Relaxed surfaces of SrNi3In2 (P6/mmm)

Miller indices refer to the conventional cell with roughly a = 9.4 Å, c = 4.4 Å. A slab's termination, or an adsorbate's site, needn't be the most stable one. Unless it was free, the lattice is the bulk crystal's, which may come from another functional.

A (20-21) slab (24 In, 36 Ni and 12 Sr atoms), relaxed in r2SCAN:
72
Lattice="9.577 0 0 4.7885 11.7049 0 0 0 27.1048" pbc="T T F"
In 7.99 10.613 7.603
Ni 2.648 1.186 8.415
Sr 4.752 3.468 8.41
Ni 6.763 0.935 8.46
In 8.013 3.261 8.623
In 1.454 3.431 8.669
Sr 14.327 11.656 8.696
Ni 4.787 6.454 8.836
Ni 6.959 5.711 9.374
Ni 2.619 5.756 9.379
In 6.407 8.334 9.368
Sr 9.67 8.357 9.44
Ni 9.557 11.647 9.372
In 12.861 8.432 9.515
Ni 9.44 5.021 9.907
Ni 11.697 10.707 10.07
Ni 7.361 10.63 10.191
In 3.119 1.494 10.773
In 6.451 1.537 10.791
Ni 2.744 4.013 10.985
Ni 6.885 4.038 10.985
Ni 4.944 9.66 11.129
In 11.053 6.223 11.61
In 8.076 6.327 11.653
Sr 4.789 6.485 11.719
Sr 9.593 2.892 12.024
Ni 7.237 8.835 11.996
Ni 11.912 8.791 12.046
Ni 4.791 3.012 12.109
In 12.856 11.227 12.387
Sr 9.596 11.093 12.548
In 6.339 11.316 12.541
Ni 9.659 8.012 12.852
Ni 2.62 1.852 13.232
Ni 7.061 1.772 13.265
In 6.552 4.341 13.548
In 3.025 4.401 13.557
Ni 12.093 6.97 13.84
Ni 6.957 6.889 13.873
Ni 9.495 0.73 14.253
In 8.027 9.13 14.563
Sr 4.77 9.354 14.557
In 11.087 9.219 14.717
Ni 4.786 5.73 14.996
Sr 9.561 5.85 15.081
Ni 7.128 11.612 15.109
Ni 12.03 11.656 15.058
Sr 4.788 2.257 15.385
In 1.501 2.415 15.451
In 8.101 2.519 15.495
Ni 9.422 10.786 15.975
Ni 2.692 4.704 16.12
Ni 6.833 4.729 16.119
In 3.126 7.205 16.314
In 6.458 7.248 16.332
Ni 7.004 9.816 16.914
Ni 12.246 9.739 17.035
Ni 9.714 3.721 17.197
In 6.293 0.31 17.59
In 3.17 0.408 17.737
Sr 9.484 0.385 17.665
Ni 2.618 3.031 17.731
Ni 6.958 2.986 17.726
Ni 4.809 8.8 17.733
Ni 4.79 2.288 18.268
In 8.123 5.311 18.436
Sr 9.615 8.79 18.409
In 11.141 5.481 18.482
Ni 12.391 7.807 18.645
Sr 4.825 5.273 18.695
Ni 6.929 7.556 18.689
In 6.375 9.833 19.501
